Relaxed surfaces of Sm3SiS6Cl (P21)

Miller indices refer to the conventional cell with roughly a = 9.9 Å, b = 5.7 Å, c = 10.0 Å, beta = 118.6°. A slab's termination, or an adsorbate's site, needn't be the most stable one. Unless it was free, the lattice is the bulk crystal's, which may come from another functional.

A (100) slab (4 Cl, 24 S, 4 Si and 12 Sm atoms), relaxed in r2SCAN:
44
Lattice="5.7058 0 0 0 9.9742 0 0 0 31.2675" pbc="T T F"
S 0.329 2.91 7.775
S 4.278 9.771 7.924
Sm 2.897 2.27 8.304
Cl 0.242 6.885 8.255
S 3.106 4.904 9.016
Sm 2.808 7.599 9.093
Si 5.137 0.158 9.842
Sm 0.084 4.584 9.847
S 1.538 0.137 9.882
S 4.376 1.993 10.648
S 4.366 8.583 11.123
S 1.545 6.659 11.509
S 1.538 3.278 11.948
Sm 2.814 0.674 12.592
Si 2.397 5.084 12.693
S 4.487 5.11 12.693
S 0.145 0.421 13.453
Sm 0.011 7.663 13.688
Cl 3.008 8.356 14.292
Sm 5.704 2.992 14.414
S 1.563 5.401 14.629
S 2.981 2.209 14.831
S 0.128 7.765 16.437
S 4.416 4.574 16.639
Sm 2.851 6.983 16.854
Cl 0.155 1.618 16.975
Sm 2.864 2.311 17.58
S 2.998 9.554 17.814
S 1.634 4.864 18.574
Si 5.25 4.89 18.574
Sm 5.667 9.301 18.676
S 4.391 6.696 19.319
S 4.398 3.315 19.759
S 1.513 1.391 20.145
S 1.523 7.982 20.62
Sm 2.937 5.391 21.42
Si 2.284 9.816 21.425
S 4.391 9.838 21.386
Sm 5.661 2.375 22.174
S 0.253 5.07 22.251
Cl 3.095 3.089 23.013
Sm 0.045 7.704 22.964
S 1.425 0.203 23.344
S 3.182 7.064 23.493

A (001) slab (4 Cl, 24 S, 4 Si and 12 Sm atoms), relaxed in r2SCAN:
44
Lattice="5.7058 0 0 0 9.8892 0 0 0 31.474" pbc="T T F"
Cl 3.169 2.705 7.745
S 1.459 9.502 7.92
S 3.044 6.584 8.405
Sm 5.7 1.898 8.468
Sm 5.662 7.185 9.033
S 0.21 4.473 9.11
Si 2.287 9.744 9.871
Sm 2.922 4.478 10.013
S 4.4 9.761 9.95
S 1.579 1.716 10.664
S 1.478 8.26 11.161
S 4.405 6.399 11.562
S 4.423 3.064 12.142
Sm 5.694 0.355 12.638
S 1.633 4.87 12.799
Si 5.245 4.902 12.833
S 3 0.314 13.507
Sm 2.854 7.48 13.676
S 0.165 8.105 14.332
Sm 2.869 2.838 14.608
S 4.405 5.194 14.786
Cl 0.169 1.997 14.969
Cl 3.022 7.892 16.505
S 1.552 4.695 16.688
Sm 0.016 7.051 16.866
S 3.018 1.784 17.142
Sm 0.001 2.409 17.798
S 0.147 9.575 17.967
Si 2.392 4.987 18.641
S 4.486 5.019 18.675
Sm 2.841 9.534 18.836
S 1.57 6.826 19.332
S 1.552 3.491 19.912
S 4.33 1.629 20.313
S 4.432 8.173 20.81
S 1.547 0.129 21.524
Sm 0.069 5.411 21.461
Si 5.14 0.145 21.603
Sm 2.809 2.704 22.441
S 3.063 5.416 22.364
Sm 2.847 7.992 23.006
S 0.191 3.305 23.069
S 4.311 0.388 23.554
Cl 0.316 7.185 23.729

A (101) slab (6 Cl, 36 S, 6 Si and 18 Sm atoms), relaxed in r2SCAN:
66
Lattice="5.7058 0 0 0 17.0656 0 0 0 32.2078" pbc="T T F"
S 0.295 15.533 7.815
S 3.119 0.829 8.041
Sm 2.946 15.319 8.532
Sm 0.037 0.899 8.847
S 1.492 3.619 9.172
S 4.271 12.916 9.59
Cl 3.202 6.401 10.647
Sm 0.017 5.284 10.808
S 4.366 16.172 10.803
Si 2.316 2.826 10.959
S 4.425 2.796 11.031
S 1.527 14.218 11.081
Si 5.129 14.192 11.053
S 1.484 0.898 11.31
Cl 0.202 10.627 11.395
Sm 2.779 11.697 11.679
S 1.604 4.029 12.605
S 0.232 7.15 12.758
S 4.36 13.515 12.96
S 3.046 9.376 13.104
Sm 2.8 16.029 13.125
Sm 2.911 6.654 13.494
Sm 5.676 1.86 13.569
Sm 0.033 9.608 13.99
S 0.134 16.25 14.017
S 2.978 1.404 14.324
S 1.539 12.126 14.306
S 4.422 4.448 14.566
Sm 5.698 14.081 15.657
S 4.401 7.632 15.789
Cl 2.996 14.967 15.784
S 1.633 5.683 16.075
Si 5.246 5.699 16.081
Si 2.393 11.367 16.126
S 4.486 11.383 16.133
Cl 0.143 2.098 16.423
S 1.549 9.433 16.419
Sm 2.845 2.984 16.551
S 1.569 12.617 17.641
S 4.392 4.94 17.902
S 0.126 15.662 17.884
S 2.987 0.816 18.19
Sm 2.886 7.457 18.218
Sm 2.823 15.205 18.639
Sm 0.058 10.412 18.714
Sm 5.653 1.037 19.083
S 0.193 7.689 19.104
S 1.507 3.55 19.247
S 3.085 9.916 19.45
S 4.457 13.037 19.603
Sm 5.632 5.369 20.528
Cl 3.055 6.439 20.813
S 4.337 16.168 20.898
S 4.38 2.848 21.127
Si 2.276 2.874 21.155
Si 5.169 14.24 21.249
S 1.572 14.27 21.177
S 1.513 0.893 21.405
Sm 2.87 11.782 21.399
Cl 0.349 10.665 21.561
S 1.418 4.15 22.618
S 4.344 13.447 23.036
Sm 2.89 16.166 23.361
Sm 0.093 1.747 23.675
S 0.266 16.237 24.167
S 3.148 1.533 24.392
